Relaxed structures: Pm-3m LuPd(110) on Pm-3m ScPt(110)

1 cell of LuPd(110) on 1 of ScPt(110), with [001] along [001]; the film is strained by −3.3% and −3.3% in the plane and +3.7% along its normal. The learned potential PET-MAD placed the film on the substrate, for up to three pairs of terminations. DFT then relaxed up to 6 Å on each side of the interface, with the rest of the substrate held and the rest of the film rigid, and the same atoms of each slab alone.

The interface (5 Lu, 5 Pd, 5 Pt and 5 Sc atoms), relaxed in r2SCAN+rVV10:
20
Lattice="3.2821 0 0 0 4.6415 0 0 0 35.84" pbc="T T F"
Sc 0.003 4.632 7.134
Pt 1.641 2.309 7.391
Pt 1.637 4.631 9.435
Sc 3.282 2.311 9.48
Sc 0 0 11.769
Pt 1.641 2.321 11.769
Pt 1.641 0.023 14.065
Sc 3.281 2.343 14.063
Pt 1.642 2.367 16.34
Sc 0.001 0.042 16.357
Lu 0.002 2.364 18.713
Pd 1.642 0.044 18.795
Lu 0.003 0.042 21.224
Pd 1.644 2.362 21.183
Pd 1.645 0.047 23.683
Lu 0.003 2.368 23.683
Lu 0.002 0.038 26.109
Pd 1.645 2.359 26.297
Pd 1.644 0.03 28.406
Lu 0.001 2.351 28.736

The slab of Pm-3m ScPt(110) alone (5 Pt and 5 Sc atoms), relaxed in r2SCAN+rVV10:
10
Lattice="3.2821 0 0 0 4.6415 0 0 0 22.4" pbc="T T F"
Sc 0.003 4.632 6.565
Pt 1.641 2.309 6.822
Sc 3.282 2.311 8.911
Pt 1.637 4.631 8.866
Sc 0 0 11.2
Pt 1.641 2.321 11.2
Pt 1.64 0.002 13.538
Sc 0 2.322 13.475
Pt 1.642 2.323 15.581
Sc 0.001 0.001 15.836

The strained slab of Pm-3m LuPd(110) alone (5 Lu and 5 Pd atoms), relaxed in r2SCAN+rVV10:
10
Lattice="3.2821 0 0 0 4.6415 0 0 0 24" pbc="T T F"
Lu 0.006 2.367 7.018
Pd 1.647 0.045 7.301
Pd 1.647 2.368 9.426
Lu 0.006 0.048 9.561
Pd 1.65 0.055 12
Lu 0.009 2.375 12
Lu 0.007 0.046 14.426
Pd 1.651 2.367 14.614
Pd 1.649 0.037 16.723
Lu 0.006 2.358 17.053
